Relaxed point defects in CdSiAsP (I212121)

Each is one defect in a periodic cell, named by the atoms that it adds and removes. Nearby atoms may have rearranged, and its site needn't be the most stable one. Unless it was free, the lattice is the bulk crystal's, which may come from another functional.

P in place of one Si atom (As24Cd24P25Si23, charge +1), relaxed in r2SCAN:
96
Lattice="-8.6499 -8.7676 -5.3503 -8.6499 8.7676 5.3503 -5.7666 5.8451 -10.7006" pbc="T T T"
Cd -14.417 -1.466 -14.809
As -12.759 -2.929 -13.384
As -16.073 0.013 -13.393
Si -11.546 -1.496 -11.981
Cd -14.445 1.491 -11.966
P -10.092 -2.64 -10.691
P -13.019 -0.298 -10.684
P -15.859 3.231 -10.692
P -10.089 3.215 -10.687
P -18.748 5.569 -10.694
P -12.966 5.567 -10.691
P -7.215 5.555 -10.7
Cd -11.521 -4.404 -9.468
Cd -17.311 1.485 -9.47
P -14.419 -1.462 -9.417
Si -8.641 -1.465 -9.411
Cd -11.525 1.472 -9.419
Si -20.182 4.376 -9.414
Si -14.415 4.398 -9.402
Si -8.646 4.388 -9.396
Cd -17.316 7.313 -9.417
Cd -11.515 7.317 -9.436
As -9.868 -5.852 -8.03
As -13.189 -2.903 -8.034
As -15.641 -0.016 -8.038
As -9.853 0.005 -8.035
As -18.962 2.924 -8.018
As -13.193 2.931 -8.024
As -7.426 2.93 -8.008
As -15.635 5.854 -8.018
As -9.843 5.857 -7.996
As -18.993 8.773 -7.983
As -13.191 8.771 -8.026
Si -8.652 -4.386 -6.648
Cd -11.514 -1.419 -6.598
Si -14.383 1.458 -6.64
Si -8.647 1.464 -6.635
Cd -17.296 4.388 -6.614
Cd -11.533 4.399 -6.603
Cd -5.736 4.36 -6.61
Si -14.414 7.315 -6.641
Si -8.638 7.351 -6.633
Cd -17.3 10.236 -6.599
Cd -11.543 10.239 -6.609
P -10.101 -3.198 -5.371
P -15.865 2.613 -5.38
P -10.098 2.637 -5.356
P -12.978 6.136 -5.351
P -15.86 8.485 -5.351
P -7.216 -5.554 -5.346
P -12.971 0.283 -5.331
P -7.21 0.281 -5.349
P -4.322 2.615 -5.345
P -7.172 6.147 -5.332
P -10.097 8.49 -5.345
P -12.983 11.975 -5.343
Si -11.539 -4.364 -4.067
Si -5.776 -4.387 -4.05
Cd -14.421 -1.46 -4.07
Cd -8.649 -1.468 -4.089
Si -17.299 1.449 -4.066
Si -5.77 1.447 -4.055
Cd -14.417 4.373 -4.11
Cd -8.66 4.371 -4.07
Si -11.54 7.304 -4.059
Cd -14.419 10.229 -4.083
Si -11.526 1.463 -4.045
As -12.749 -2.918 -2.666
As -6.987 -2.923 -2.66
As -16.086 0.003 -2.667
As -10.303 0 -2.668
As -4.545 -0.006 -2.673
As -12.76 2.922 -2.677
As -6.988 2.918 -2.675
As -16.078 5.834 -2.682
As -10.325 5.84 -2.678
As -12.752 8.764 -2.673
Si -5.763 -1.459 -1.282
Si -11.539 -1.446 -1.287
Cd -14.423 1.467 -1.255
Cd -2.885 1.457 -1.261
Si -11.543 4.377 -1.288
Si -5.798 4.388 -1.288
Cd -14.417 7.299 -1.258
Cd -8.67 7.274 -1.25
Si -11.527 10.219 -1.296
Cd -8.656 1.466 -1.24
P -10.105 3.207 0.013
P -4.319 3.231 -0.022
P -12.982 5.551 0.007
P -7.217 5.563 0.014
P -10.083 9.042 -0.012
Si -8.663 4.38 1.302
Cd -11.53 7.303 1.254
As -9.874 5.848 2.68
Si -8.653 7.305 4.063

As in place of one Si atom (As25Cd24P24Si23, charge +1), relaxed in r2SCAN:
96
Lattice="-8.6499 -8.7676 -5.3503 -8.6499 8.7676 5.3503 -5.7666 5.8451 -10.7006" pbc="T T T"
Cd -14.415 -1.464 -14.809
As -12.748 -2.92 -13.391
As -16.082 -0.001 -13.392
Si -11.517 -1.483 -12.008
Cd -14.451 1.506 -12.001
P -12.958 -0.236 -10.76
P -10.097 -2.64 -10.692
P -15.861 3.222 -10.698
P -10.087 3.218 -10.701
P -18.746 5.563 -10.7
P -12.978 5.555 -10.7
P -7.21 5.555 -10.701
Cd -11.513 -4.417 -9.473
Cd -17.325 1.494 -9.472
As -14.42 -1.464 -9.398
Si -8.646 -1.466 -9.411
Cd -11.506 1.48 -9.427
Si -20.183 4.378 -9.418
Si -14.419 4.387 -9.403
Si -8.647 4.386 -9.408
Cd -17.301 7.304 -9.437
Cd -11.54 7.301 -9.437
As -9.865 -5.85 -8.022
As -13.129 -2.959 -7.956
As -15.705 0.038 -7.96
As -9.856 0.004 -8.03
As -18.968 2.931 -8.016
As -13.195 2.918 -8.029
As -7.434 2.917 -8.028
As -15.634 5.847 -8.021
As -9.866 5.839 -8.015
As -18.966 8.778 -8.012
As -13.197 8.766 -8.018
Cd -5.732 4.347 -6.651
Si -8.668 7.333 -6.657
Si -8.651 -4.384 -6.641
Cd -11.498 -1.407 -6.566
Si -14.394 1.482 -6.615
Si -8.649 1.465 -6.636
Cd -17.299 4.391 -6.612
Cd -11.543 4.386 -6.604
Si -14.416 7.306 -6.638
Cd -17.293 10.237 -6.602
Cd -11.543 10.236 -6.609
P -10.095 -3.207 -5.354
P -7.209 0.289 -5.351
P -15.869 2.637 -5.353
P -10.106 2.632 -5.356
P -4.327 2.622 -5.353
P -7.232 6.082 -5.409
P -15.863 8.479 -5.353
P -7.212 -5.556 -5.348
P -12.981 0.29 -5.323
P -12.976 6.131 -5.348
P -10.096 8.487 -5.347
P -12.981 11.974 -5.345
Si -11.54 -4.376 -4.062
Si -5.769 -4.386 -4.062
Cd -14.42 -1.463 -4.067
Cd -8.646 -1.458 -4.092
Si -17.299 1.453 -4.055
Si -5.772 1.456 -4.056
Cd -14.414 4.387 -4.088
Cd -8.679 4.365 -4.075
Si -11.539 7.305 -4.059
Cd -14.417 10.222 -4.094
Si -11.53 1.463 -4.042
As -12.75 -2.924 -2.668
As -6.977 -2.916 -2.68
As -16.083 0.001 -2.667
As -10.307 -0.001 -2.67
As -4.548 0.003 -2.672
As -12.756 2.924 -2.671
As -6.99 2.926 -2.678
As -16.084 5.843 -2.673
As -10.325 5.842 -2.674
As -12.751 8.766 -2.675
Si -11.538 -1.453 -1.291
Si -5.766 -1.458 -1.29
Cd -14.42 1.465 -1.256
Cd -2.881 1.455 -1.261
Si -11.539 4.379 -1.285
Si -5.792 4.363 -1.264
Cd -14.418 7.307 -1.258
Si -11.53 10.222 -1.295
Cd -8.653 1.465 -1.25
Cd -8.689 7.261 -1.211
P -10.096 3.208 0.008
P -4.321 3.205 -0.001
P -12.98 5.559 -0.001
P -7.211 5.553 0.024
P -10.094 9.053 0.005
Si -8.661 4.376 1.306
Cd -11.539 7.304 1.263
As -9.871 5.85 2.678
Si -8.651 7.305 4.061

Si in place of one As atom (As23Cd24P24Si25, charge -1), relaxed in r2SCAN:
96
Lattice="-8.6499 -8.7676 -5.3503 -8.6499 8.7676 5.3503 -5.7666 5.8451 -10.7006" pbc="T T T"
Cd -14.34 -1.527 -14.717
Si -12.741 -2.92 -13.377
As -16.075 -0.016 -13.399
Si -11.562 -1.493 -12.016
Cd -14.418 1.433 -11.961
P -10.085 -2.607 -10.692
P -12.968 -0.285 -10.69
P -15.852 3.202 -10.704
P -10.097 3.206 -10.686
P -18.739 5.535 -10.709
P -12.98 5.552 -10.698
P -7.215 5.56 -10.702
Cd -11.537 -4.375 -9.48
Si -14.419 -1.458 -9.416
Si -8.641 -1.458 -9.407
Cd -17.303 1.459 -9.434
Cd -11.538 1.455 -9.435
Si -20.213 4.417 -9.383
Si -14.425 4.382 -9.403
Si -8.644 4.38 -9.407
Cd -17.335 7.303 -9.442
Cd -11.527 7.301 -9.441
As -9.871 -5.829 -8.036
As -13.199 -2.925 -8.03
As -15.631 0.001 -8.022
As -9.865 0 -8.019
As -18.966 2.917 -8.036
As -13.199 2.928 -8.014
As -7.423 2.943 -7.996
As -15.648 5.848 -8.024
As -9.864 5.847 -8.024
As -18.969 8.777 -8.009
As -13.197 8.763 -8.03
Cd -5.688 4.455 -6.684
Si -8.643 -4.378 -6.643
Cd -11.539 -1.462 -6.614
Si -14.42 1.466 -6.636
Si -8.649 1.468 -6.645
Cd -17.335 4.392 -6.606
Cd -11.53 4.395 -6.609
Si -14.422 7.31 -6.642
Si -8.642 7.311 -6.639
Cd -17.305 10.239 -6.62
Cd -11.539 10.239 -6.611
P -10.098 -3.211 -5.355
P -15.869 2.64 -5.352
P -4.343 2.63 -5.357
P -10.098 8.483 -5.358
P -12.965 11.977 -5.36
P -7.228 -5.551 -5.34
P -12.976 0.289 -5.345
P -7.211 0.293 -5.348
P -10.097 2.636 -5.349
P -12.979 6.137 -5.346
P -7.211 6.133 -5.347
P -15.854 8.495 -5.348
Si -11.532 -4.389 -4.054
Si -5.767 -4.394 -4.062
Cd -14.422 -1.458 -4.081
Cd -8.641 -1.469 -4.098
Si -17.303 1.461 -4.053
Si -11.536 1.463 -4.053
Si -5.76 1.454 -4.058
Cd -14.42 4.383 -4.087
Cd -8.638 4.385 -4.098
Si -11.536 7.312 -4.057
Cd -14.417 10.261 -4.088
As -12.748 -2.919 -2.68
As -6.987 -2.931 -2.673
As -16.08 0.007 -2.665
As -10.305 -0.002 -2.683
As -4.549 -0.002 -2.662
As -12.76 2.918 -2.663
As -6.983 2.919 -2.674
As -10.312 5.845 -2.676
As -16.073 5.855 -2.669
As -12.749 8.781 -2.676
Si -11.525 -1.46 -1.294
Si -5.768 -1.471 -1.288
Cd -8.652 1.464 -1.256
Cd -2.871 1.467 -1.257
Si -11.535 4.388 -1.291
Si -5.766 4.384 -1.294
Cd -14.41 7.317 -1.26
Cd -8.653 7.315 -1.256
Si -11.529 10.241 -1.286
Cd -14.426 1.459 -1.218
P -10.1 3.207 0.003
P -4.325 3.212 0.001
P -12.978 5.561 -0.002
P -7.213 5.556 -0.001
P -10.095 9.055 0.009
Si -8.656 4.379 1.291
Cd -11.534 7.307 1.265
As -9.862 5.85 2.674
Si -8.65 7.306 4.07

Si in place of one P atom (As24Cd24P23Si25, charge -1), relaxed in r2SCAN:
96
Lattice="-8.6499 -8.7676 -5.3503 -8.6499 8.7676 5.3503 -5.7666 5.8451 -10.7006" pbc="T T T"
Cd -14.399 -1.446 -14.829
As -12.75 -2.927 -13.363
As -16.094 -0.017 -13.375
Si -11.527 -1.459 -11.999
Cd -14.407 1.458 -11.998
P -10.093 -2.628 -10.703
P -12.983 -0.291 -10.71
P -15.844 3.201 -10.707
P -10.101 3.216 -10.683
P -18.743 5.551 -10.71
P -12.98 5.572 -10.684
P -7.211 5.551 -10.691
Cd -11.548 -4.385 -9.472
Si -14.42 -1.462 -9.413
Si -8.645 -1.45 -9.426
Cd -17.298 1.462 -9.444
Cd -11.542 1.456 -9.45
Si -20.18 4.389 -9.403
Si -14.422 4.386 -9.405
Si -8.65 4.38 -9.408
Cd -17.327 7.311 -9.439
Cd -11.525 7.313 -9.434
As -9.892 -5.833 -8.065
As -13.202 -2.925 -8.031
As -15.634 0 -8.023
As -9.866 0.005 -8.035
As -18.965 2.917 -8.022
As -13.198 2.925 -8.023
As -7.427 2.917 -8.027
As -9.867 5.844 -8.02
As -15.642 5.85 -8.026
As -18.941 8.784 -7.989
As -13.194 8.771 -8.017
Si -8.664 -4.394 -6.655
Cd -11.544 -1.453 -6.608
Si -8.637 1.449 -6.645
Si -14.419 1.467 -6.638
Cd -17.305 4.386 -6.602
Cd -11.533 4.383 -6.602
Cd -5.772 4.391 -6.608
Si -14.415 7.305 -6.639
Si -8.665 7.319 -6.632
Cd -17.291 10.247 -6.593
Cd -11.534 10.239 -6.6
P -10.121 -3.2 -5.374
P -10.081 2.625 -5.364
P -4.345 2.621 -5.364
P -15.847 8.491 -5.355
Si -7.21 -5.605 -5.348
P -12.976 0.296 -5.35
P -7.212 0.264 -5.344
P -15.862 2.637 -5.348
P -12.984 6.122 -5.34
P -7.219 6.14 -5.348
P -10.109 8.481 -5.339
P -12.972 11.987 -5.347
Si -11.53 -4.382 -4.061
Cd -14.413 -1.466 -4.097
Cd -8.643 -1.507 -4.088
Si -5.768 1.442 -4.063
Si -17.305 1.46 -4.057
Si -11.517 1.46 -4.065
Cd -14.424 4.375 -4.054
Cd -8.651 4.378 -4.098
Si -11.545 7.3 -4.053
Cd -14.399 10.232 -4.093
Si -5.756 -4.392 -4.048
As -12.748 -2.924 -2.671
As -6.949 -2.91 -2.656
As -16.075 -0.004 -2.688
As -10.306 -0.016 -2.68
As -4.54 0.006 -2.661
As -12.733 2.902 -2.677
As -6.985 2.912 -2.682
As -10.315 5.838 -2.68
As -16.114 5.852 -2.692
As -12.763 8.752 -2.663
Si -11.53 -1.466 -1.283
Si -5.768 -1.444 -1.273
Cd -8.66 1.459 -1.259
Cd -2.856 1.471 -1.26
Si -11.538 4.385 -1.288
Si -5.766 4.373 -1.296
Cd -14.432 7.265 -1.256
Cd -8.655 7.304 -1.261
Si -11.539 10.221 -1.292
Cd -14.43 1.482 -1.222
P -10.096 3.206 0.003
P -4.322 3.207 0
P -7.21 5.548 -0.009
P -12.953 5.568 0.018
P -10.088 9.056 -0.006
Si -8.652 4.379 1.29
Cd -11.522 7.314 1.252
As -9.862 5.849 2.674
Si -8.646 7.315 4.056
